Relaxed structures from a DFT study of the aqueous oxidation of the Si-Ge bond of Si(SiH3)2(OH)-GeH3 (a cluster model of SiGe) by HO2⁻; 3 further explicit waters, multistep oxidation

They can include metastable forms and fragments. Learned potentials proposed many of the starting structures.

The products' complex (1 Ge, 17 H, 6 O and 3 Si atoms, charge -1, singlet), relaxed in B3LYP-D4 in a continuum of water:
27
pbc="F F F"
O -0.47 -1.516 -0.073
Si 0.557 -0.532 0.663
Si 2.786 -1.023 0.022
Si 0.342 -0.689 3.014
Ge 1.206 2.606 0.435
O 0.251 1.065 0.266
O -1.641 0.767 -3.267
O -2.348 1.48 -0.633
O -3.047 -1.105 0.117
O -0.329 -1.637 -2.689
H -0.355 -1.609 -1.678
H 3.796 -0.154 0.694
H 3.135 -2.432 0.365
H 2.988 -0.869 -1.449
H 0.662 -2.06 3.509
H -1.051 -0.382 3.452
H 1.244 0.251 3.74
H 0.26 3.692 -0.087
H 2.468 2.446 -0.428
H 1.547 2.776 1.924
H 0.611 -1.59 -2.916
H -1.427 1.411 -0.293
H -1.923 1.059 -2.371
H -2.055 -1.304 0.091
H -3.3 -1.199 1.047
H -1.161 -0.077 -3.102
H -2.748 0.625 -0.351

An intermediate (1 Ge, 17 H, 6 O and 3 Si atoms, charge -1, singlet), relaxed in B3LYP-D4 in a continuum of water:
27
pbc="F F F"
O -0.397 0.682 -1.401
Si 0.621 0.87 -0.066
Si -0.166 1.304 2.113
Si 2.932 1.107 -0.408
Ge 0.35 3.434 -0.543
O 1.233 -1.763 -0.68
O 0.661 -0.906 0.362
O -2.889 -2.972 -0.201
O -1.007 -2.55 1.704
O -1.139 -1.952 -1.991
H -0.699 -0.23 -1.604
H 0.74 2.312 2.735
H -0.27 0.17 3.081
H -1.521 1.925 2.054
H 3.238 1.464 -1.825
H 3.796 -0.065 -0.074
H 3.427 2.247 0.42
H 0.998 4.517 0.394
H -1.135 3.942 -0.618
H 0.892 3.889 -1.948
H 0.435 -1.977 -1.226
H -3.036 -3.927 -0.276
H -2.261 -2.864 0.561
H -1.296 -2.091 2.507
H -0.399 -1.91 1.246
H -1.836 -2.378 -1.425
H -1.27 -2.278 -2.893

The reactants' complex (1 Ge, 17 H, 6 O and 3 Si atoms, charge -1, singlet), relaxed in B3LYP-D4 in a continuum of water:
27
pbc="F F F"
O -1.7 0.343 0.21
Si -0.458 1.172 -0.551
Si 1.379 1.557 0.864
Si 0.316 0.092 -2.492
Ge -1.393 3.27 -1.245
O 0.637 -1.188 1.22
O -0.531 -1.111 2.101
O -0.069 -3.23 -0.228
O 2.663 -1.715 2.788
O -2.401 -2.052 -1.184
H -1.396 -0.208 0.982
H 1.033 1.384 2.3
H 2.577 0.756 0.509
H 1.792 2.988 0.715
H 1.351 0.971 -3.107
H 0.945 -1.226 -2.215
H -0.761 -0.107 -3.499
H -0.365 4.079 -2.069
H -2.65 3.084 -2.125
H -1.803 4.139 -0.033
H -0.235 -0.514 2.812
H -0.229 -3.956 0.393
H 0.234 -2.448 0.349
H 1.883 -1.499 2.181
H 3.092 -0.862 2.95
H -2.308 -1.178 -0.755
H -1.603 -2.54 -0.87
